Relaxed structures: Fm-3m GeTe(100) on 6H SiC(10-10)

5 cells of GeTe(100) on 2 of SiC(10-10), with [001] along [1-210]; the film is strained by +3.4% and +1.5% in the plane and +0.0% along its normal. The learned potential PET-MAD placed the film on the substrate, for up to three pairs of terminations. DFT then relaxed up to 6 Å on each side of the interface, with the rest of the substrate held and the rest of the film rigid, and the same atoms of each slab alone.

The strained slab of Fm-3m GeTe(100) alone (40 Ge and 40 Te atoms), relaxed in r2SCAN+rVV10:
80
Lattice="-6.1485 0 0 -3.0743 -15.0858 0 0 0 34.56" pbc="T T F"
Te -4.969 -13.419 6.822
Te -7.76 -10.399 6.821
Te -4.455 -7.367 6.821
Te -1.562 -4.344 6.824
Te -4.826 -1.36 6.819
Ge -7.742 -13.141 6.988
Ge -4.394 -10.128 6.989
Ge -1.676 -7.088 6.986
Ge -4.9 -4.112 6.992
Ge -2.034 -1.096 6.992
Ge -4.698 -13.188 9.627
Ge -7.549 -10.169 9.619
Ge -4.739 -7.145 9.636
Ge -1.778 -4.141 9.635
Ge -5.024 -1.129 9.62
Te -7.985 -13.406 9.736
Te -4.694 -10.392 9.739
Te -7.599 -7.358 9.735
Te -4.654 -4.348 9.74
Te -1.738 -1.341 9.744
Ge -7.814 -13.301 12.828
Te -4.739 -13.301 12.828
Te -7.814 -10.284 12.828
Ge -4.739 -10.284 12.828
Te -4.739 -7.267 12.828
Ge -1.665 -7.267 12.828
Ge -4.739 -4.25 12.828
Te -1.665 -4.25 12.828
Te -4.739 -1.233 12.828
Ge -1.665 -1.233 12.828
Te -7.814 -13.301 15.799
Ge -4.739 -13.301 15.799
Ge -7.814 -10.284 15.799
Te -4.739 -10.284 15.799
Ge -4.739 -7.267 15.799
Te -1.665 -7.267 15.799
Te -4.739 -4.25 15.799
Ge -1.665 -4.25 15.799
Ge -4.739 -1.233 15.799
Te -1.665 -1.233 15.799
Ge -7.814 -13.301 18.77
Te -4.739 -13.301 18.77
Te -7.814 -10.284 18.77
Ge -4.739 -10.284 18.77
Te -4.739 -7.267 18.77
Ge -1.665 -7.267 18.77
Ge -4.739 -4.25 18.77
Te -1.665 -4.25 18.77
Te -4.739 -1.233 18.77
Ge -1.665 -1.233 18.77
Te -7.814 -13.301 21.741
Ge -4.739 -13.301 21.741
Ge -7.814 -10.284 21.741
Te -4.739 -10.284 21.741
Ge -4.739 -7.267 21.741
Te -1.665 -7.267 21.741
Te -4.739 -4.25 21.741
Ge -1.665 -4.25 21.741
Ge -4.739 -1.233 21.741
Te -1.665 -1.233 21.741
Te -4.604 -13.395 24.876
Te -7.679 -10.378 24.876
Te -4.604 -7.361 24.876
Te -1.53 -4.343 24.876
Te -4.604 -1.326 24.876
Ge -7.907 -13.232 24.978
Ge -4.832 -10.215 24.978
Ge -1.758 -7.198 24.978
Ge -4.833 -4.18 24.978
Ge -1.758 -1.163 24.978
Ge -4.87 -13.204 27.629
Ge -7.944 -10.187 27.629
Ge -4.87 -7.169 27.629
Ge -1.796 -4.152 27.629
Ge -4.87 -1.135 27.629
Te -7.666 -13.4 27.78
Te -4.592 -10.382 27.78
Te -1.518 -7.365 27.78
Te -4.592 -4.348 27.78
Te -1.518 -1.331 27.78

The interface (84 C, 40 Ge, 84 Si and 40 Te atoms), relaxed in r2SCAN+rVV10:
248
Lattice="-6.1485 0 0 -3.0743 -15.0858 0 0 0 56" pbc="T T F"
Si -7.685 -10.041 7.413
Si -4.61 -10.041 7.413
C -4.612 -3.165 7.436
C -1.537 -3.165 7.436
C -7.689 -8.257 7.553
C -4.615 -8.257 7.553
Si -4.616 -4.886 7.682
Si -1.542 -4.886 7.682
Si -6.152 -7.607 8.235
Si -3.078 -7.607 8.235
C -6.153 -5.708 8.268
C -3.079 -5.708 8.268
C -6.148 -13.239 8.448
C -3.074 -13.239 8.448
Si -6.15 -14.954 8.573
Si -3.076 -14.954 8.573
Si -7.685 -12.57 9.147
Si -4.611 -12.57 9.147
Si -4.612 -2.55 9.145
Si -1.538 -2.55 9.145
C -7.684 -10.707 9.216
C -4.61 -10.707 9.216
C -4.612 -0.673 9.175
C -1.538 -0.673 9.175
Si -6.147 -10.055 10.081
Si -3.073 -10.055 10.081
C -6.15 -8.174 10.092
C -3.076 -8.174 10.092
Si -6.15 -5.021 10.108
Si -3.076 -5.021 10.108
C -6.149 -3.142 10.085
C -3.075 -3.142 10.085
Si -7.686 -15.053 11.005
Si -4.612 -15.053 11.005
C -7.686 -13.183 10.995
C -4.612 -13.183 10.995
Si -7.688 -7.559 10.962
Si -4.613 -7.559 10.962
C -4.612 -5.658 10.966
C -1.538 -5.658 10.966
Si -6.149 -12.563 11.858
Si -3.075 -12.563 11.858
C -6.148 -10.677 11.864
C -3.074 -10.677 11.864
Si -6.149 -2.519 11.856
Si -3.075 -2.519 11.856
C -6.149 -0.635 11.855
C -3.075 -0.635 11.855
Si -7.686 -10.055 12.748
Si -4.611 -10.055 12.748
C -7.686 -8.17 12.748
C -4.611 -8.17 12.748
Si -4.611 -5.024 12.748
Si -1.537 -5.024 12.748
C -4.611 -3.138 12.748
C -1.537 -3.138 12.748
Si -6.148 -15.082 13.635
Si -3.074 -15.082 13.635
C -6.149 -13.191 13.635
C -3.074 -13.191 13.635
Si -6.148 -7.539 13.635
Si -3.074 -7.539 13.635
C -6.148 -5.648 13.635
C -3.074 -5.648 13.635
Si -7.686 -12.566 14.523
Si -4.611 -12.566 14.523
C -7.686 -10.681 14.523
C -4.611 -10.681 14.523
Si -4.611 -2.512 14.523
Si -1.537 -2.512 14.523
C -4.611 -0.627 14.523
C -1.537 -0.627 14.523
Si -6.148 -10.055 15.41
Si -3.074 -10.055 15.41
C -6.148 -8.17 15.41
C -3.074 -8.17 15.41
Si -6.148 -5.024 15.41
Si -3.074 -5.024 15.41
C -6.148 -3.138 15.41
C -3.074 -3.138 15.41
Si -7.686 -15.082 16.298
Si -4.611 -15.082 16.298
C -7.686 -13.191 16.298
C -4.611 -13.191 16.298
Si -4.611 -7.539 16.298
Si -1.537 -7.539 16.298
C -4.611 -5.648 16.298
C -1.537 -5.648 16.298
Si -6.149 -12.566 17.185
Si -3.074 -12.566 17.185
C -6.148 -10.681 17.185
C -3.074 -10.681 17.185
Si -6.148 -2.512 17.185
Si -3.074 -2.512 17.185
C -6.148 -0.627 17.185
C -3.074 -0.627 17.185
Si -7.686 -10.055 18.073
Si -4.611 -10.055 18.073
C -7.686 -8.17 18.073
C -4.611 -8.17 18.073
Si -4.611 -5.024 18.073
Si -1.537 -5.024 18.073
C -4.611 -3.138 18.073
C -1.537 -3.138 18.073
Si -6.148 -15.082 18.96
Si -3.074 -15.082 18.96
C -6.149 -13.191 18.96
C -3.074 -13.191 18.96
Si -6.148 -7.539 18.96
Si -3.074 -7.539 18.96
C -6.148 -5.648 18.96
C -3.074 -5.648 18.96
Si -7.686 -12.566 19.848
Si -4.611 -12.566 19.848
C -7.686 -10.681 19.848
C -4.611 -10.681 19.848
Si -4.611 -2.512 19.848
Si -1.537 -2.512 19.848
C -4.611 -0.627 19.848
C -1.537 -0.627 19.848
Si -6.149 -10.054 20.71
Si -3.075 -10.051 20.708
C -6.151 -8.171 20.716
C -3.076 -8.169 20.714
Si -3.075 -5.015 20.747
C -6.148 -3.135 20.739
Si -6.156 -5.024 20.753
C -3.075 -3.127 20.756
C -7.684 -13.208 21.635
C -4.605 -13.208 21.637
Si -4.617 -7.517 21.575
Si -1.536 -7.512 21.576
C -4.609 -5.64 21.626
C -1.551 -5.641 21.65
Si -4.607 -0.017 21.643
Si -1.537 -0.016 21.644
Si -6.143 -12.579 22.509
Si -3.07 -12.564 22.512
C -6.15 -10.703 22.469
C -3.077 -10.693 22.462
Si -6.154 -2.55 22.519
Si -3.07 -2.541 22.561
C -6.148 -0.637 22.558
C -3.07 -0.639 22.569
Si -4.617 -10.053 23.312
Si -7.687 -10.043 23.302
C -7.684 -8.195 23.312
C -4.619 -8.205 23.312
C -4.602 -3.2 23.429
C -1.544 -3.206 23.425
Si -4.641 -5.105 23.463
Si -1.53 -5.102 23.519
Si -3.079 -7.606 24.098
C -6.147 -5.779 24.249
Si -9.206 -15.019 24.34
C -6.136 -13.146 24.325
C -3.062 -13.119 24.345
Si -6.15 -7.596 24.256
C -3.105 -5.771 24.343
Si -6.156 -15.072 24.365
Si -7.655 -12.409 25.142
C -4.656 -10.551 25.093
C -7.642 -10.547 25.076
Si -1.191 -2.531 25.135
Si -4.986 -2.434 25.086
Si -4.614 -12.432 25.212
C -1.521 -0.653 25.185
C -4.619 -0.598 25.227
Ge -6.147 -9.531 26.026
Te -3.07 -9.584 26.126
Ge -3.798 -6.015 26.305
Te -4.39 -3.502 27.33
Ge -4.622 -0.363 27.278
Te -1.319 -0.255 27.328
Ge -1.705 -3.434 27.407
Ge -4.628 -12.688 27.634
Te -1.376 -6.072 27.647
Te -7.39 -12.715 27.66
Ge -2.039 -6.093 30.441
Te -1.938 -8.844 30.636
Te -4.866 -5.797 30.639
Te -1.96 -2.803 30.709
Te -8.377 -14.838 30.751
Ge -8.558 -12.045 30.848
Te -5.19 -11.792 30.848
Ge -5.309 -9.018 30.816
Ge -4.809 -3.052 30.817
Ge -1.927 -0.043 30.819
Ge -8.182 -14.838 33.618
Te -5.108 -14.838 33.618
Te -8.182 -11.821 33.618
Ge -5.108 -11.821 33.618
Te -5.108 -8.803 33.618
Ge -2.034 -8.803 33.618
Ge -5.108 -5.786 33.618
Te -2.034 -5.786 33.618
Te -5.108 -2.769 33.618
Ge -2.034 -2.769 33.618
Te -8.182 -14.838 36.589
Ge -5.108 -14.838 36.589
Ge -8.182 -11.821 36.589
Te -5.108 -11.821 36.589
Ge -5.108 -8.803 36.589
Te -2.034 -8.803 36.589
Te -5.108 -5.786 36.589
Ge -2.034 -5.786 36.589
Ge -5.108 -2.769 36.589
Te -2.034 -2.769 36.589
Ge -8.182 -14.838 39.56
Te -5.108 -14.838 39.56
Te -8.182 -11.821 39.56
Ge -5.108 -11.821 39.56
Te -5.108 -8.803 39.56
Ge -2.034 -8.803 39.56
Ge -5.108 -5.786 39.56
Te -2.034 -5.786 39.56
Te -5.108 -2.769 39.56
Ge -2.034 -2.769 39.56
Te -8.182 -14.838 42.532
Ge -5.108 -14.838 42.532
Ge -8.182 -11.821 42.532
Te -5.108 -11.821 42.532
Ge -5.108 -8.803 42.532
Te -2.034 -8.803 42.532
Te -5.108 -5.786 42.532
Ge -2.034 -5.786 42.532
Ge -5.108 -2.769 42.532
Te -2.034 -2.769 42.532
Te -4.973 -14.931 45.666
Te -8.047 -11.914 45.666
Te -4.973 -8.897 45.666
Te -1.899 -5.88 45.666
Te -4.973 -2.863 45.666
Ge -8.275 -14.768 45.768
Ge -5.201 -11.751 45.768
Ge -2.127 -8.734 45.768
Ge -5.201 -5.717 45.768
Ge -2.127 -2.7 45.768
Ge -5.239 -14.74 48.419
Ge -8.313 -11.723 48.419
Ge -5.239 -8.706 48.419
Ge -2.164 -5.689 48.419
Ge -5.239 -2.671 48.419
Te -8.035 -14.936 48.571
Te -4.96 -11.919 48.571
Te -1.886 -8.902 48.571
Te -4.96 -5.885 48.571
Te -1.886 -2.867 48.571

The interface (84 C, 40 Ge, 84 Si and 40 Te atoms), relaxed in r2SCAN+rVV10:
248
Lattice="-6.1485 0 0 -3.0743 -15.0858 0 0 0 56" pbc="T T F"
Si -6.157 -2.299 7.073
Si -3.083 -2.299 7.073
C -4.618 -3.287 7.648
C -1.543 -3.287 7.648
Si -4.619 -5.105 7.894
Si -1.544 -5.105 7.894
C -7.687 -9.13 8.395
C -4.613 -9.13 8.395
C -6.155 -5.978 8.366
C -3.081 -5.978 8.366
Si -6.147 -15.07 8.601
Si -3.073 -15.07 8.601
C -6.15 -13.272 8.6
C -3.076 -13.272 8.6
Si -6.151 -8.078 8.623
Si -3.077 -8.078 8.623
Si -7.688 -12.504 9.205
Si -4.613 -12.504 9.205
C -7.687 -10.386 9.316
C -4.613 -10.386 9.316
C -4.61 -0.69 9.428
C -1.536 -0.69 9.428
Si -4.612 -2.561 9.487
Si -1.537 -2.561 9.487
C -6.148 -3.205 10.328
C -3.074 -3.205 10.328
Si -6.15 -10.034 10.402
Si -3.075 -10.034 10.402
Si -6.149 -5.09 10.363
Si -3.075 -5.09 10.363
C -6.148 -8.171 10.48
C -3.074 -8.171 10.48
Si -7.685 -15.025 11.2
Si -4.61 -15.025 11.2
C -7.685 -13.123 11.156
C -4.611 -13.123 11.156
C -4.612 -5.673 11.216
C -1.537 -5.673 11.216
Si -7.686 -7.56 11.277
Si -4.612 -7.56 11.277
Si -6.149 -12.573 12.082
Si -3.074 -12.573 12.082
C -6.149 -10.698 12.136
C -3.074 -10.698 12.136
Si -6.149 -2.501 12.128
Si -3.075 -2.501 12.128
C -6.148 -0.611 12.091
C -3.073 -0.611 12.091
Si -7.686 -10.055 13.011
Si -4.611 -10.055 13.011
C -7.686 -8.17 13.011
C -4.611 -8.17 13.011
Si -4.611 -5.024 13.011
Si -1.537 -5.024 13.011
C -4.611 -3.138 13.011
C -1.537 -3.138 13.011
Si -6.148 -15.082 13.898
Si -3.074 -15.082 13.898
C -6.149 -13.191 13.898
C -3.074 -13.191 13.898
Si -6.148 -7.539 13.898
Si -3.074 -7.539 13.898
C -6.148 -5.648 13.898
C -3.074 -5.648 13.898
Si -7.686 -12.566 14.786
Si -4.611 -12.566 14.786
C -7.686 -10.681 14.786
C -4.611 -10.681 14.786
Si -4.611 -2.512 14.786
Si -1.537 -2.512 14.786
C -4.611 -0.627 14.786
C -1.537 -0.627 14.786
Si -6.148 -10.055 15.673
Si -3.074 -10.055 15.673
C -6.148 -8.17 15.673
C -3.074 -8.17 15.673
Si -6.148 -5.024 15.673
Si -3.074 -5.024 15.673
C -6.148 -3.138 15.673
C -3.074 -3.138 15.673
Si -7.686 -15.082 16.561
Si -4.611 -15.082 16.561
C -7.686 -13.191 16.561
C -4.611 -13.191 16.561
Si -4.611 -7.539 16.561
Si -1.537 -7.539 16.561
C -4.611 -5.648 16.561
C -1.537 -5.648 16.561
Si -6.149 -12.566 17.448
Si -3.074 -12.566 17.448
C -6.148 -10.681 17.448
C -3.074 -10.681 17.448
Si -6.148 -2.512 17.448
Si -3.074 -2.512 17.448
C -6.148 -0.627 17.448
C -3.074 -0.627 17.448
Si -7.686 -10.055 18.336
Si -4.611 -10.055 18.336
C -7.686 -8.17 18.336
C -4.611 -8.17 18.336
Si -4.611 -5.024 18.336
Si -1.537 -5.024 18.336
C -4.611 -3.138 18.336
C -1.537 -3.138 18.336
Si -6.148 -15.082 19.223
Si -3.074 -15.082 19.223
C -6.149 -13.191 19.223
C -3.074 -13.191 19.223
Si -6.148 -7.539 19.223
Si -3.074 -7.539 19.223
C -6.148 -5.648 19.223
C -3.074 -5.648 19.223
Si -7.686 -12.566 20.11
Si -4.611 -12.566 20.11
C -7.686 -10.681 20.11
C -4.611 -10.681 20.11
Si -4.611 -2.512 20.11
Si -1.537 -2.512 20.11
C -4.611 -0.627 20.11
C -1.537 -0.627 20.11
Si -6.149 -10.046 20.972
Si -3.073 -10.045 20.968
C -6.149 -8.162 20.975
C -3.073 -8.16 20.971
Si -6.148 -5.001 21.035
Si -3.073 -5.004 21.049
C -6.148 -3.123 21.001
C -3.074 -3.124 21.007
Si -4.609 -7.503 21.844
Si -1.539 -7.503 21.846
C -7.685 -13.212 21.888
C -4.61 -13.212 21.887
C -4.622 -5.624 21.935
C -1.523 -5.623 21.94
Si -4.611 -0.022 21.891
Si -1.542 -0.021 21.893
C -6.149 -10.715 22.725
C -3.072 -10.716 22.716
Si -6.145 -12.592 22.761
Si -3.075 -12.591 22.765
Si -6.154 -2.524 22.849
C -6.151 -0.63 22.769
C -3.078 -0.632 22.79
Si -3.076 -2.527 22.858
Si -4.604 -10.066 23.547
C -4.606 -8.216 23.546
Si -7.691 -10.065 23.552
C -7.691 -8.217 23.55
C -4.621 -3.217 23.6
C -1.537 -3.209 23.61
Si -4.602 -5.078 23.864
Si -1.55 -5.069 23.873
Si -6.147 -7.689 24.451
Si -3.076 -7.617 24.464
Si -6.138 -0.043 24.549
C -6.143 -13.162 24.572
C -3.073 -13.16 24.59
C -3.076 -5.806 24.56
Si -3.095 -0.05 24.586
C -6.149 -5.806 24.71
Si -7.674 -12.463 25.384
Si -4.613 -12.463 25.438
C -7.692 -10.568 25.392
C -4.599 -10.571 25.367
C -4.63 -0.635 25.394
C -1.533 -0.615 25.361
Si -6.138 -9.642 25.929
Si -3.08 -9.632 25.969
Ge -6.076 -6.068 26.771
Ge -4.779 -0.73 27.291
Te -1.384 -0.59 27.43
Ge -4.786 -13.003 27.837
Te -3.016 -6.205 27.803
Te -7.49 -13.072 27.875
Te -6.409 -3.644 27.899
Ge -3.812 -3.026 28.015
Ge -3.403 -8.763 28.234
Te -6.042 -9.222 28.379
Ge -3.857 -12.472 30.298
Ge -2.975 -6.245 30.741
Ge -6.401 -3.458 30.774
Te -3.489 -3.066 30.784
Te -3.105 -9.16 30.983
Te -0.355 -0.057 30.988
Te -6.37 -6.175 31.057
Te -6.454 -12.243 31.181
Ge -6.502 -9.481 31.237
Ge -3.723 -0.173 31.172
Ge -6.438 -12.168 33.978
Te -3.364 -12.168 33.978
Te -6.438 -9.15 33.978
Ge -3.364 -9.15 33.978
Ge -6.438 -6.133 33.978
Te -3.364 -6.133 33.978
Te -6.438 -3.116 33.978
Ge -3.364 -3.116 33.978
Te -3.364 -0.099 33.978
Ge -0.29 -0.099 33.978
Te -6.438 -12.168 36.949
Ge -3.364 -12.168 36.949
Ge -6.438 -9.15 36.949
Te -3.364 -9.15 36.949
Te -6.438 -6.133 36.949
Ge -3.364 -6.133 36.949
Ge -6.438 -3.116 36.949
Te -3.364 -3.116 36.949
Ge -3.364 -0.099 36.949
Te -0.29 -0.099 36.949
Ge -6.438 -12.168 39.921
Te -3.364 -12.168 39.921
Te -6.438 -9.15 39.921
Ge -3.364 -9.15 39.921
Ge -6.438 -6.133 39.921
Te -3.364 -6.133 39.921
Te -6.438 -3.116 39.921
Ge -3.364 -3.116 39.921
Te -3.364 -0.099 39.921
Ge -0.29 -0.099 39.921
Te -6.438 -12.168 42.892
Ge -3.364 -12.168 42.892
Ge -6.438 -9.15 42.892
Te -3.364 -9.15 42.892
Te -6.438 -6.133 42.892
Ge -3.364 -6.133 42.892
Ge -6.438 -3.116 42.892
Te -3.364 -3.116 42.892
Ge -3.364 -0.099 42.892
Te -0.29 -0.099 42.892
Te -3.229 -12.261 46.026
Te -6.303 -9.244 46.026
Te -3.229 -6.227 46.026
Te -6.303 -3.209 46.026
Te -3.229 -0.192 46.026
Ge -6.531 -12.098 46.128
Ge -3.457 -9.081 46.128
Ge -6.531 -6.064 46.128
Ge -3.457 -3.047 46.128
Ge -0.383 -0.029 46.128
Ge -3.494 -12.07 48.779
Ge -6.569 -9.053 48.779
Ge -3.494 -6.036 48.779
Ge -6.569 -3.018 48.779
Ge -3.494 -0.001 48.779
Te -6.29 -12.266 48.931
Te -3.216 -9.249 48.931
Te -6.29 -6.231 48.931
Te -3.216 -3.214 48.931
Te -0.142 -0.197 48.931
